Relaxed crystal structures

YWN3 (Pna21), relaxed in r2SCANh:
{"group": "Pna2_1", "cell": {"a": 5.636, "b": 5.416, "c": 7.85}, "sites": [["Y", "4a", 0.0595, 0.9869, 0.255], ["W", "4a", 0.0316, 0.4868, 0.0254], ["N", "4a", 0.4781, 0.0915, 0.2524], ["N", "4a", 0.2909, 0.7009, 0.0512], ["N", "4a", 0.6946, 0.3004, 0.955]]}

NdWN3 (Pna21), relaxed in r2SCANh:
{"group": "Pna2_1", "cell": {"a": 5.611, "b": 5.568, "c": 8.063}, "sites": [["Nd", "4a", 0.035, 0.9913, 0.255], ["W", "4a", 0.0269, 0.4911, 0.0212], ["N", "4a", 0.4921, 0.0695, 0.2444], ["N", "4a", 0.2757, 0.7182, 0.0321], ["N", "4a", 0.7083, 0.2833, 0.9591]]}

NdWN3 (Pna21), relaxed in HSEsol:
{"group": "Pna2_1", "cell": {"a": 5.566, "b": 5.528, "c": 7.976}, "sites": [["Nd", "4a", 0.0353, 0.9919, 0.255], ["W", "4a", 0.0259, 0.4915, 0.0209], ["N", "4a", 0.4921, 0.0685, 0.2467], ["N", "4a", 0.277, 0.7188, 0.0326], ["N", "4a", 0.7094, 0.2846, 0.9602]]}

SrWON2 (Pna21), relaxed in r2SCANh:
{"group": "Pna2_1", "cell": {"a": 5.547, "b": 5.561, "c": 8.451}, "sites": [["Sr", "4a", 0.0082, 0.994, 0.255], ["W", "4a", 0.0133, 0.5117, 0.0097], ["N", "4a", 0.5027, 0.0292, 0.218], ["N", "4a", 0.2449, 0.747, -0.0098], ["O", "4a", 0.7308, 0.2598, 0.9541]]}

GaWN3 (Cc), relaxed in r2SCANh:
{"group": "Cc", "cell": {"a": 10.002, "b": 6.061, "c": 5.436, "beta": 89.46}, "sites": [["W", "4a", 0.177, 0.1505, 0.2815], ["Ga", "4a", 0.8245, 0.1407, 0.2862], ["N", "4a", 0.2211, 0.1237, 0.6219], ["N", "4a", 0.7733, 0.1259, 0.6248], ["N", "4a", 0.0064, 0.1912, 0.2414]]}

BaWON2 (Pna21), relaxed in r2SCANh:
{"group": "Pna2_1", "cell": {"a": 5.582, "b": 5.595, "c": 9.284}, "sites": [["Ba", "4a", 0.0089, 0.9954, 0.255], ["W", "4a", 0.0112, 0.5129, 0.0116], ["N", "4a", 0.5051, 0.01, 0.1999], ["N", "4a", 0.2387, 0.7487, 0.9803], ["O", "4a", 0.7288, 0.257, 0.9624]]}

BaSrW2O2N4 (Pc), relaxed in r2SCANh:
{"group": "Pn", "cell": {"a": 8.8, "b": 5.577, "c": 5.589, "beta": 89.79}, "sites": [["Ba", "2a", 0.252, 0.7579, 0.9947], ["Sr", "2a", 0.2651, 0.2586, 0.5046], ["W", "2a", 0.0133, 0.7616, 0.511], ["W", "2a", 0.0127, 0.2622, 0.985], ["N", "2a", 0.212, 0.2546, 0.0153], ["N", "2a", 0.2131, 0.7531, 0.486], ["N", "2a", 0.9846, 0.9898, 0.7469], ["N", "2a", 0.9857, 0.4907, 0.7491], ["O", "2a", 0.9632, 0.4851, 0.2511], ["O", "2a", 0.9633, 0.9759, 0.2368]]}

PrWN3 (Pna21), relaxed in r2SCANh:
{"group": "Pna2_1", "cell": {"a": 5.616, "b": 5.599, "c": 8.107}, "sites": [["Pr", "4a", 0.0289, 0.9926, 0.255], ["W", "4a", 0.0259, 0.4922, 0.0196], ["N", "4a", 0.4946, 0.0642, 0.242], ["N", "4a", 0.2706, 0.7229, 0.027], ["N", "4a", 0.712, 0.2788, 0.9599]]}

LaYW2N6 (Pc), relaxed in r2SCANh:
{"group": "Pa", "cell": {"a": 5.608, "b": 5.526, "c": 8.056, "beta": 89.66}, "sites": [["La", "2a", 0.035, 0.7439, 0.255], ["Y", "2a", 0.9549, 0.7638, 0.7535], ["W", "2a", 0.0329, 0.244, 0.0135], ["W", "2a", 0.979, 0.2636, 0.5275], ["N", "2a", 0.4979, 0.8132, 0.2398], ["N", "2a", 0.52, 0.6622, 0.746], ["N", "2a", 0.2908, 0.4573, 0.0239], ["N", "2a", 0.7295, 0.0323, 0.5444], ["N", "2a", 0.7006, 0.0416, 0.9473], ["N", "2a", 0.2958, 0.4649, 0.4638]]}

SrWON2 (Pc), relaxed in r2SCANh:
{"group": "Pa", "cell": {"a": 5.569, "b": 5.576, "c": 4.176, "beta": 88.96}, "sites": [["Sr", "2a", 0.008, 0.755, 0.51], ["W", "2a", 0.016, 0.2631, 0.0286], ["N", "2a", 0.495, 0.759, 0.4545], ["N", "2a", 0.2541, 0.4865, 0.97], ["O", "2a", 0.7105, 0.0248, 0.9542]]}

BaSr3W4O4N8 (P1), relaxed in r2SCANh:
{"group": "P1", "cell": {"a": 5.562, "b": 5.574, "c": 8.636, "alpha": 89.92, "beta": 89.97, "gamma": 90.07}, "sites": [["Ba", "1a", 0.0083, 0.9957, 0.2493], ["Sr", "1a", 0.5086, 0.506, 0.2606], ["Sr", "1a", 0.9914, 0.0057, 0.7577], ["Sr", "1a", 0.4919, 0.4948, 0.757], ["W", "1a", 0.0125, 0.512, 0.0061], ["W", "1a", 0.513, 0.9864, 0.0054], ["W", "1a", 0.9878, 0.4884, 0.5152], ["W", "1a", 0.4879, 0.0123, 0.5153], ["N", "1a", 0.5058, 0.0237, 0.2094], ["N", "1a", -0.0002, 0.4832, 0.2105], ["N", "1a", 0.4941, 0.9789, 0.7184], ["N", "1a", 0.9985, 0.522, 0.7181], ["N", "1a", 0.2432, 0.7468, 0.9818], ["N", "1a", 0.7419, 0.7509, 0.9809], ["N", "1a", 0.758, 0.2519, 0.4916], ["N", "1a", 0.2593, 0.2489, 0.4895], ["O", "1a", 0.7311, 0.2576, 0.9517], ["O", "1a", 0.2283, 0.2401, 0.9545], ["O", "1a", 0.2733, 0.738, 0.4619], ["O", "1a", 0.7659, 0.7553, 0.4645]]}

PrNdW2N6 (Pc), relaxed in r2SCANh:
{"group": "Pa", "cell": {"a": 5.615, "b": 5.584, "c": 8.085, "beta": 89.95}, "sites": [["Pr", "2a", 0.032, 0.7424, 0.255], ["Nd", "2a", 0.9675, 0.7584, 0.7547], ["W", "2a", 0.0279, 0.2421, 0.0193], ["W", "2a", 0.9746, 0.2588, 0.5216], ["N", "2a", 0.4948, 0.8152, 0.2427], ["N", "2a", 0.508, 0.6813, 0.7438], ["N", "2a", 0.2751, 0.4694, 0.0281], ["N", "2a", 0.729, 0.0284, 0.5313], ["N", "2a", 0.7097, 0.0319, 0.9581], ["N", "2a", 0.29, 0.4695, 0.461]]}

PrNdW2N6 (R3), relaxed in r2SCANh:
{"group": "R3", "cell": {"a": 5.643, "c": 13.802}, "sites": [["Pr", "3a", 0, 0, 0.264], ["Nd", "3a", 0, 0, 0.7654], ["W", "3a", 0, 0, 0.0168], ["W", "3a", 0, 0, 0.5167], ["N", "9b", 0.5563, 0.0008, 0.2454], ["N", "9b", 0, 0.4403, 0.7456]]}

PrNdW2N6 (P21/m), relaxed in r2SCANh:
{"group": "P2_1/m", "cell": {"a": 14.683, "b": 3.821, "c": 5.788, "beta": 90.17}, "sites": [["Pr", "2e", 0.183, 0.25, 0.0941], ["Nd", "2e", 0.6822, 0.25, 0.4084], ["W", "2e", 0.4124, 0.25, 0.0408], ["W", "2e", 0.9125, 0.25, 0.4557], ["N", "2e", 0.0553, 0.25, 0.4574], ["N", "2e", 0.5552, 0.25, 0.0445], ["N", "2e", 0.3139, 0.25, 0.8403], ["N", "2e", 0.813, 0.25, 0.6516], ["N", "2e", 0.3581, 0.25, 0.3168], ["N", "2e", 0.8597, 0.25, 0.1779]]}
